Relaxed point defects in FeNi11Ca4O16 (P-1)

Each is one defect in a periodic cell, named by the atoms that it adds and removes. Nearby atoms may have rearranged, and its site needn't be the most stable one. Unless it was free, the lattice is the bulk crystal's, which may come from another functional.

One Ni vacancy (Ca12Fe3Ni32O48, net moment 18 μB), relaxed in r2SCAN+U:
95
Lattice="7.7001 -6.6654 -0.044 -3.1071 -6.2926 7.871 -6.2207 -19.6613 7.801" pbc="T T T"
O 4.648 -4.555 0.315
O 6.164 -7.083 1.344
O 3.097 -7.107 1.392
Ca -0.015 -4.906 1.957
O 4.612 -9.375 2.465
Ni -1.558 -7.39 2.915
Ni 1.523 -7.382 2.911
Ni 4.603 -7.376 2.899
O 3.043 -11.948 3.539
O -1.547 -5.286 3.599
Ni -3.096 -9.833 3.9
Ni -0.024 -9.823 3.897
Ni 3.048 -9.814 3.894
Ni -1.555 -3.153 3.942
O 1.499 -14.361 4.196
O 4.608 -14.364 4.211
O 3.054 -7.684 4.237
O -0.017 -7.662 4.252
Ni -1.572 -12.265 4.883
Ni 1.51 -12.257 4.88
Ni 4.582 -12.25 4.87
O -0.018 -16.927 5.269
O 3.039 -16.938 5.286
O -1.577 -10.261 5.311
O 1.531 -10.253 5.31
O 4.582 -10.242 5.319
Ca -0.034 -14.741 5.838
Ca 3.041 -14.743 5.811
Ca -3.121 -14.758 5.857
Ca -1.513 -8.055 5.911
Ca 1.475 -8.047 5.909
O 1.488 -19.229 6.407
O 3.062 -12.555 6.439
O -3.146 -12.54 6.403
O -0.002 -12.536 6.392
O -1.745 -5.855 6.399
Ni -4.65 -17.238 6.817
Ni -1.614 -17.227 6.818
Ni 1.502 -17.208 6.796
Ni -3.119 -10.536 6.834
Ni -0.022 -10.536 6.848
Ni 3.048 -10.538 6.826
O -0.048 -21.734 7.442
O -4.696 -15.092 7.48
O -1.556 -15.143 7.478
O 1.506 -15.126 7.481
O -0.017 -8.612 7.505
O -3.113 -8.361 7.51
Fe -6.124 -19.665 7.799
Fe -0.145 -19.644 7.797
Ni 3.022 -19.64 7.791
Fe -1.578 -12.968 7.833
Ni 1.522 -12.965 7.83
O 1.479 -24.239 8.11
O 3.039 -17.479 8.14
O -0.043 -17.579 8.155
O -3.139 -17.327 8.16
O -1.6 -10.798 8.188
Ni -4.655 -22.081 8.777
Ni -1.62 -22.07 8.779
Ni 1.496 -22.067 8.796
Ni -3.134 -15.403 8.817
Ni -0.038 -15.403 8.832
Ni 3.042 -15.397 8.826
O 1.482 -20.05 9.182
O -4.864 -20.096 9.281
O -1.411 -20.085 9.266
O -3.154 -13.403 9.273
Ca -3.148 -24.551 9.739
Ca -0.059 -24.551 9.775
Ca -4.631 -17.893 9.757
Ca -1.642 -17.884 9.755
Ca 1.503 -17.862 9.81
O -6.252 -22.381 10.327
O -0.037 -22.362 10.303
O -3.141 -22.345 10.303
O -4.687 -15.686 10.356
O -1.578 -15.678 10.355
Ni -3.146 -20.357 10.713
Ni -6.239 -20.373 10.763
Ni -0.038 -20.355 10.752
O -4.697 -24.933 11.382
O -1.602 -24.937 11.377
O -6.209 -18.256 11.428
O -3.138 -18.277 11.413
Ni -4.688 -22.8 11.733
Ni -1.6 -22.786 11.724
O -0.074 -27.33 12.046
O -4.68 -20.668 12.085
Ni -3.137 -25.228 12.703
Ni -0.059 -25.229 12.723
Ni -6.231 -25.243 12.754
O -6.235 -23.256 13.164
Ca -1.618 -27.715 13.648
O -4.512 -25.505 14.185
